Relaxed point defects in Ti3SnO8 (P2)

Each is one defect in a periodic cell, named by the atoms that it adds and removes. Nearby atoms may have rearranged, and its site needn't be the most stable one. Unless it was free, the lattice is the bulk crystal's, which may come from another functional.

One O vacancy (O63Sn8Ti24), relaxed in r2SCAN:
95
Lattice="9.199 -5.5885 0.001 -18.398 0 -0.002 0.0857 5.5885 -9.9403" pbc="T T T"
Ti 4.667 -0.011 -9.903
Ti -2.21 2.846 -9.937
Ti -13.717 5.574 -9.934
Ti 2.428 2.769 -9.802
O 1.33 1.145 -9.178
O -7.908 1.159 -9.166
O -3.283 1.152 -9.17
O 5.899 1.164 -9.161
O -12.622 3.947 -9.065
O -8.038 3.932 -9.063
O -3.44 3.926 -9.064
O 1.156 3.924 -9.069
O -5.516 -0.393 -8.325
O -0.842 -0.385 -8.271
O 3.688 -0.403 -8.319
O 8.265 -0.402 -8.342
O -10.368 2.444 -8.34
O -5.761 2.478 -8.326
O -1.156 2.47 -8.321
O 3.473 2.496 -8.303
Sn -11.447 0.844 -7.451
Sn -6.827 0.882 -7.46
Sn -2.224 0.875 -7.45
Ti -13.743 3.639 -7.453
Ti -9.205 3.57 -7.541
Ti -4.536 3.681 -7.469
Ti 0.086 3.655 -7.454
Sn 2.07 0.467 -7.254
O -8.128 -0.385 -6.579
O -3.511 -0.4 -6.566
O 5.67 -0.415 -6.557
O -12.456 2.489 -6.587
O -7.891 2.538 -6.607
O -3.294 2.482 -6.585
O 1.295 2.504 -6.59
O -0.918 -1.604 -5.862
O -10.215 -1.642 -5.839
O -5.601 -1.644 -5.841
O 3.551 -1.62 -5.845
O -1.124 1.14 -5.757
O -10.343 1.177 -5.761
O -14.955 1.179 -5.736
O -5.764 1.175 -5.747
Ti -6.848 -2.759 -5.03
Ti -2.225 -2.718 -4.971
Ti 2.343 -2.731 -4.965
Ti 6.915 -2.697 -4.963
Ti -13.759 0.026 -4.98
Ti -9.148 -0.02 -4.979
Ti -4.546 -0.004 -4.99
Ti -0.068 -0.035 -4.831
O 1.257 1.13 -4.229
O -12.517 1.187 -4.212
O -7.934 1.159 -4.209
O -3.336 1.17 -4.211
O -8.09 -1.672 -4.103
O -3.468 -1.655 -4.11
O 1.102 -1.629 -4.13
O 5.703 -1.642 -4.094
O -1.188 -3.096 -3.357
O 3.386 -3.098 -3.351
O -10.169 -0.399 -3.366
O -5.556 -0.396 -3.374
O 3.621 -0.387 -3.361
O -5.806 -3.1 -3.343
O 7.982 -3.116 -3.342
O -1.026 -0.386 -3.337
Ti -9.175 -1.925 -2.513
Ti -4.576 -1.92 -2.495
Ti 4.56 -1.876 -2.455
Sn -16.085 0.891 -2.499
Sn -11.473 0.879 -2.491
Sn -6.861 0.869 -2.493
Sn -2.331 0.899 -2.462
Ti 0.079 -1.973 -2.422
O -7.951 -3.111 -1.622
O -3.337 -3.108 -1.621
O 1.258 -3.129 -1.63
O 5.83 -3.096 -1.615
O -12.78 -0.392 -1.604
O -8.164 -0.405 -1.609
O -3.586 -0.408 -1.591
O 1.013 -0.401 -1.627
O -10.259 -1.655 -0.862
O -5.659 -1.663 -0.87
O -1.043 -1.67 -0.867
O 3.538 -1.673 -0.854
O -5.82 -4.435 -0.768
O -1.206 -4.433 -0.773
O 3.395 -4.437 -0.774
O 7.98 -4.436 -0.771
Ti -11.535 -2.72 -0.049
Ti -6.886 -2.742 -0.014
Ti -9.165 0.003 -0.022
Ti -0.006 -0.017 0
